Relaxed structures from a DFT study of the aqueous equilibrium [La(H2PO4)(H2O)8]²⁺ ⇌ [La(HPO4)(H2O)7]⁺ + H2O + H⁺; ligand, in any protonation state: phosphate

They can include metastable forms and fragments. Learned potentials proposed many of the starting structures.

A dissolved species (18 H, 1 La, 12 O and 1 P atoms, charge +2, singlet), relaxed in B3LYP-D4 in a continuum of water:
32
pbc="F F F"
La 0.385 0.006 0.576
O -0.653 -1.209 -1.395
P -1.242 -0.693 -2.679
O -1.466 -1.884 -3.724
O -0.518 0.393 -3.407
O -2.728 -0.213 -2.256
O -1.43 -1.054 2.198
O 2.418 -0.643 -1.018
O 0.58 1.846 -1.344
O 1.769 -0.636 2.749
O -0.203 2.019 2.24
O 0.817 -2.621 0.749
O 2.503 1.624 0.945
O -2.094 1.016 0.246
H -1.909 -2.668 -3.354
H -3.22 0.246 -2.958
H -2.311 -0.763 1.914
H -1.472 -2.022 2.223
H 2.924 0.121 -1.337
H 2.112 -1.095 -1.82
H 0.213 1.436 -2.167
H 0.031 2.629 -1.183
H 2.048 0.1 3.316
H 1.346 -1.272 3.348
H -1.036 1.929 2.73
H 0.466 2.218 2.913
H 1.755 -2.868 0.786
H 0.483 -3.021 -0.07
H 2.451 2.384 0.343
H 2.6 2.009 1.83
H -2.133 1.983 0.202
H -2.485 0.701 -0.594

A dissolved species (16 H, 1 La, 11 O and 1 P atoms, charge +2, singlet), relaxed in B3LYP-D4 in a continuum of water:
29
pbc="F F F"
La 0.631 0.149 0.21
O -1.62 -0.801 0.735
P -2.935 -0.726 0.004
O -2.726 -1.7 -1.271
O -3.423 0.619 -0.422
O -4.104 -1.401 0.861
O 2.648 0.075 1.921
O 2.844 -0.444 -1.116
O 1.046 -2.409 0.76
O -0.072 1.426 2.404
O -0.057 -1.066 -2.031
O 1.895 2.421 -0.237
O -1.04 1.949 -0.759
H -3.463 -1.699 -1.906
H -3.893 -2.286 1.208
H 2.713 0.795 2.567
H 3.534 -0.002 1.533
H 3.36 0.314 -1.436
H 2.717 -1.01 -1.894
H 1.934 -2.75 0.57
H 0.438 -3.031 0.329
H 0.35 2.283 2.577
H -1.024 1.59 2.496
H 0.015 -0.545 -2.846
H -0.995 -1.346 -1.979
H 2.713 2.581 0.261
H 1.371 3.232 -0.136
H -0.896 2.195 -1.686
H -1.961 1.587 -0.717

A dissolved species (18 H, 1 La, 12 O and 1 P atoms, charge +2, singlet), relaxed in B3LYP-D4 in a continuum of water:
32
pbc="F F F"
La 0.394 0.087 0.542
O -0.605 -1.337 -1.334
P -1.483 -0.95 -2.493
O -0.694 -1.077 -3.882
O -2.052 0.439 -2.464
O -2.63 -2.067 -2.547
O -1.008 -0.745 2.651
O 2.374 -0.603 -1.095
O 0.106 1.865 -1.426
O 2.11 -0.338 2.53
O -0.081 2.132 2.184
O 0.842 -2.537 0.768
O 2.416 1.87 0.499
O -2.188 0.716 0.334
H -0.257 -1.935 -4.021
H -3.292 -1.931 -3.247
H -1.869 -1.131 2.422
H -0.574 -1.409 3.21
H 2.914 0.168 -1.331
H 2.058 -0.963 -1.939
H -0.1 2.764 -1.128
H -0.695 1.555 -1.91
H 1.914 0.156 3.343
H 2.191 -1.263 2.811
H -0.984 2.216 2.529
H 0.144 3.01 1.839
H 0.301 -2.875 0.034
H 0.481 -2.957 1.564
H 2.184 2.747 0.156
H 2.829 2.035 1.361
H -2.392 1.6 0.675
H -2.355 0.758 -0.634

A dissolved species (16 H, 1 La, 11 O and 1 P atoms, charge +2, singlet), relaxed in B3LYP-D4 in a continuum of water:
29
pbc="F F F"
La -0.516 -0.412 0.18
O 0.229 1.868 -0.584
P 1.405 2.723 -0.195
O 2.672 1.967 -0.859
O 1.638 2.978 1.258
O 1.335 4.148 -0.917
O 0.243 -2.496 1.599
O -0.15 -0.649 -2.42
O -1.989 -2.463 -0.605
O 2.093 -0.746 -0.143
O -2.369 -0.663 2.026
O 0.48 0.724 2.334
O -2.676 0.701 -0.812
H 3.535 2.349 -0.626
H 1.13 4.111 -1.867
H -0.389 -3.216 1.755
H 1.079 -2.931 1.367
H -0.094 -1.548 -2.78
H 0.631 -0.187 -2.765
H -1.562 -3.335 -0.594
H -2.416 -2.4 -1.474
H 2.33 -1.417 -0.803
H 2.477 0.092 -0.475
H -2.949 -1.438 1.959
H -2.064 -0.65 2.947
H 1.125 0.189 2.822
H 0.953 1.559 2.09
H -2.661 0.895 -1.763
H -3.519 0.246 -0.657

A dissolved species (14 H, 1 La, 10 O and 1 P atoms, charge +2, singlet), relaxed in B3LYP-D4 in a continuum of water:
26
pbc="F F F"
La 0.476 0.358 -0.522
O -1.861 0.901 -0.019
P -2.971 0.384 0.856
O -4.299 1.044 0.852
O -2.334 0.369 2.342
O -3.095 -1.178 0.457
O -0.569 -2.042 -0.356
O 0.425 0.006 2.088
O 0.705 2.227 -2.331
O 2.509 -1.189 0.104
O 2.064 2.178 0.486
O 0.947 -0.854 -2.785
H 1.722 -0.599 -3.31
H 1.245 3.015 -2.16
H 2.844 2.442 -0.028
H 3.175 -0.817 0.705
H 0.75 -0.853 2.399
H -3.849 -1.649 0.852
H -1.489 -1.953 -0.026
H 0.944 -1.825 -2.781
H -0.127 -2.651 0.255
H -0.51 0.058 2.381
H -2.962 0.173 3.058
H 3.013 -1.554 -0.641
H 0.86 1.999 -3.261
H 2.39 2.013 1.385

A dissolved species (12 H, 1 La, 9 O and 1 P atoms, charge +2, singlet), relaxed in B3LYP-D4 in a continuum of water:
23
pbc="F F F"
La 0.174 -1.199 -0.101
O 1.877 0.261 0.901
P 2.07 1.728 1.185
O 0.779 2.133 2.07
O 1.819 2.445 -0.242
O 3.323 2.213 1.813
O 0.751 -2.416 -2.323
O 0.151 0.816 -1.734
O -0.77 -2.776 1.744
O -2.196 -1.399 -1.161
O -1.289 0.452 1.266
H -0.713 1.19 -1.966
H 0.36 -3.286 -2.508
H -2.025 0.889 0.81
H -2.292 -1.225 -2.111
H -1.495 -2.449 2.301
H -1.016 -3.684 1.506
H 0.789 3.036 2.43
H -2.932 -0.93 -0.737
H 0.669 1.552 -1.339
H 0.692 -1.923 -3.158
H -0.724 1.173 1.62
H 1.999 3.4 -0.267

A dissolved species (18 H, 1 La, 12 O and 1 P atoms, charge +2, singlet), relaxed in B3LYP-D4 in a continuum of water:
32
pbc="F F F"
La -0.566 -0.096 -0.464
O 1.942 -0.086 0.121
P 2.53 0.567 1.342
O 4.115 0.717 1.218
O 2.284 -0.509 2.518
O 1.99 1.914 1.716
O -0.177 -1.775 1.584
O -2.067 -1.681 -1.979
O 0.821 -2.237 -1.324
O -2.912 -0.554 0.689
O 0.279 0.351 -2.944
O 0.452 2.381 -0.708
O -0.774 1.324 1.805
O -2.378 1.561 -1.469
H -3.282 1.212 -1.52
H -1.012 0.791 2.579
H 1.035 2.478 0.074
H 1.668 -2.038 -0.889
H 0.617 -1.482 2.074
H -3.218 -1.474 0.655
H -1.613 -2.05 -2.752
H 0.825 -0.361 -3.314
H 4.582 -0.095 0.953
H -0.898 -1.753 2.231
H -0.216 3.078 -0.617
H -2.981 -0.299 1.622
H 0.534 -3.082 -0.944
H 0.137 1.65 1.982
H 0.845 1.14 -2.962
H 2.508 -0.199 3.412
H -2.883 -1.288 -2.328
H -2.186 1.895 -2.36

A dissolved species (16 H, 1 La, 11 O and 1 P atoms, charge +2, singlet), relaxed in B3LYP-D4 in a continuum of water:
29
pbc="F F F"
La -0.148 0.374 0.605
O 1.347 -1.224 -0.632
P 1.469 -1.559 -2.092
O 2.738 -2.525 -2.221
O 0.182 -2.492 -2.398
O 1.533 -0.437 -3.08
O -2.585 0.549 1.613
O 0.103 1.494 -1.765
O -0.702 2.943 0.874
O -1.777 -1.171 -0.782
O 0.278 0.979 3.143
O 2.257 1.424 0.739
O -0.101 -1.849 2.022
H 3.034 -2.683 -3.134
H 0.016 -2.651 -3.343
H -2.648 0.976 2.482
H -3.084 -0.279 1.7
H -0.729 1.69 -2.222
H 0.602 0.885 -2.366
H -1.566 3.171 1.25
H -0.627 3.473 0.064
H -2.488 -0.739 -1.279
H -1.277 -1.699 -1.437
H 0.088 1.895 3.402
H -0.163 0.428 3.809
H 2.776 1.347 -0.078
H 2.323 2.357 0.996
H -0.833 -2.016 2.637
H -0.016 -2.661 1.497

A dissolved species (18 H, 1 La, 12 O and 1 P atoms, charge +2, singlet), relaxed in B3LYP-D4 in a continuum of water:
32
pbc="F F F"
La -0.543 -0.133 -0.243
O 1.892 -0.236 0.481
P 2.699 0.68 1.367
O 4.092 1.07 0.694
O 3.208 -0.128 2.657
O 2.023 1.966 1.748
O -0.495 -2.122 1.535
O -2.063 -1.697 -1.771
O 0.846 -2.259 -1.165
O -2.911 -0.488 0.939
O 0.268 0.449 -2.704
O 0.422 2.368 -0.499
O -0.641 1.182 2.073
O -2.358 1.51 -1.276
H -2.16 1.849 -2.164
H -0.788 0.635 2.859
H 1.016 2.464 0.281
H 0.922 -2.359 -2.127
H -0.096 -2.936 1.189
H -3.611 -0.827 0.359
H -1.579 -2.268 -2.387
H 0.878 -0.184 -3.115
H 4.616 0.319 0.367
H -1.395 -2.37 1.8
H -0.26 3.049 -0.395
H -3.286 0.308 1.348
H 1.737 -2.014 -0.861
H 0.269 1.547 2.169
H 0.766 1.281 -2.641
H 2.501 -0.596 3.135
H -2.709 -1.224 -2.32
H -3.262 1.164 -1.333

A dissolved species (18 H, 1 La, 12 O and 1 P atoms, charge +2, singlet), relaxed in B3LYP-D4 in a continuum of water:
32
pbc="F F F"
La 0.233 0.062 0.673
O -1.49 -0.815 -1.408
P -1.178 -0.297 -2.923
O 0.268 -0.651 -3.124
O -2.131 -1.171 -3.866
O -1.618 1.125 -3.046
O 0.277 0.021 3.324
O 2.658 -0.596 1.435
O 1.719 0.941 -1.348
O 1.175 -1.937 -0.856
O -0.917 2.133 -0.546
O -0.532 -2.322 1.529
O 1.132 2.364 1.608
O -2.262 0.236 1.535
H -2.398 -0.639 -1.107
H -1.869 -2.105 -3.944
H 0.603 -0.805 3.716
H 0.79 0.725 3.751
H 3.361 -0.434 0.786
H 2.973 -0.192 2.259
H 1.32 0.488 -2.127
H 1.606 1.889 -1.516
H 0.936 -1.641 -1.766
H 2.142 -2.001 -0.85
H -1.231 1.894 -1.451
H -1.68 2.529 -0.1
H -0.372 -2.984 0.837
H -1.466 -2.421 1.771
H 1.993 2.378 2.054
H 1.169 3.081 0.955
H -2.818 0.977 1.25
H -2.394 0.168 2.494

A dissolved species (14 H, 1 La, 10 O and 1 P atoms, charge +2, singlet), relaxed in B3LYP-D4 in a continuum of water:
26
pbc="F F F"
La 0.463 -0.579 0.326
O 0.718 1.596 -0.868
P -0.178 2.315 -1.841
O -1.38 2.892 -0.926
O -0.733 1.542 -2.995
O 0.643 3.598 -2.329
O -0.594 -1.025 -2.019
O 1.947 -2.727 0.276
O 2.869 0.186 0.997
O 0.386 -0.959 2.931
O -1.321 -2.468 0.653
O -1.606 0.845 1.05
H -2.148 3.22 -1.424
H 0.243 4.072 -3.078
H -0.731 -0.166 -2.494
H -1.448 -1.484 -2.039
H 2.832 -2.706 0.675
H 1.566 -3.582 0.531
H 3.231 -0.097 1.852
H 3.059 1.137 0.938
H -0.433 -0.701 3.384
H 0.584 -1.853 3.253
H -1.687 -2.584 1.544
H -2.088 -2.476 0.057
H -1.728 1.602 0.44
H -2.467 0.403 1.104

A dissolved species (14 H, 1 La, 10 O and 1 P atoms, charge +2, singlet), relaxed in B3LYP-D4 in a continuum of water:
26
pbc="F F F"
La 0.36 -0.652 0.267
O 0.702 1.537 -0.867
P -0.151 2.307 -1.849
O -1.384 2.967 -1.039
O -0.748 1.553 -2.988
O 0.683 3.534 -2.442
O -0.526 -1.041 -2.159
O 1.798 -2.835 0.198
O 2.768 0.067 0.984
O 0.028 -0.847 2.85
O -1.444 -2.536 0.514
O -1.876 0.628 0.731
H -1.119 3.549 -0.305
H 1.248 3.995 -1.797
H -0.686 -0.159 -2.583
H -1.353 -1.538 -2.251
H 2.674 -2.846 0.616
H 1.38 -3.674 0.45
H 3.171 -0.327 1.775
H 2.944 1.019 1.051
H 0.818 -0.852 3.413
H -0.586 -0.225 3.271
H -1.792 -2.694 1.406
H -2.224 -2.49 -0.062
H -2.704 0.133 0.636
H -1.978 1.427 0.179

A dissolved species (18 H, 1 La, 12 O and 1 P atoms, charge +2, singlet), relaxed in B3LYP-D4 in a continuum of water:
32
pbc="F F F"
La 0.584 0.176 0.335
O -1.053 -0.521 -1.489
P -2.382 -1.226 -1.449
O -3.397 -0.098 -0.887
O -2.491 -2.485 -0.654
O -2.893 -1.559 -2.928
O -1.784 1.049 1.169
O -0.723 -1.912 1.375
O 1.843 -2.11 -0.147
O 1.559 0.011 -2.174
O 0.96 2.174 2.065
O 1.583 -0.633 2.685
O 3.087 1.044 0.181
O 0.177 2.536 -0.84
H -1.847 2.013 1.252
H 1.321 -2.886 0.113
H 1.84 0.857 -2.557
H 0.526 3.003 1.808
H 1.727 -1.589 2.756
H -1.225 -1.683 2.172
H 3.504 1.288 1.023
H -0.421 2.479 -1.603
H -4.296 -0.421 -0.699
H 3.72 0.453 -0.256
H -2.488 0.793 0.539
H -1.396 -2.231 0.725
H 0.983 2.953 -1.186
H 2.03 -2.23 -1.091
H 0.706 -0.192 -2.598
H 0.65 1.994 2.967
H -2.827 -0.817 -3.555
H 2.425 -0.23 2.949
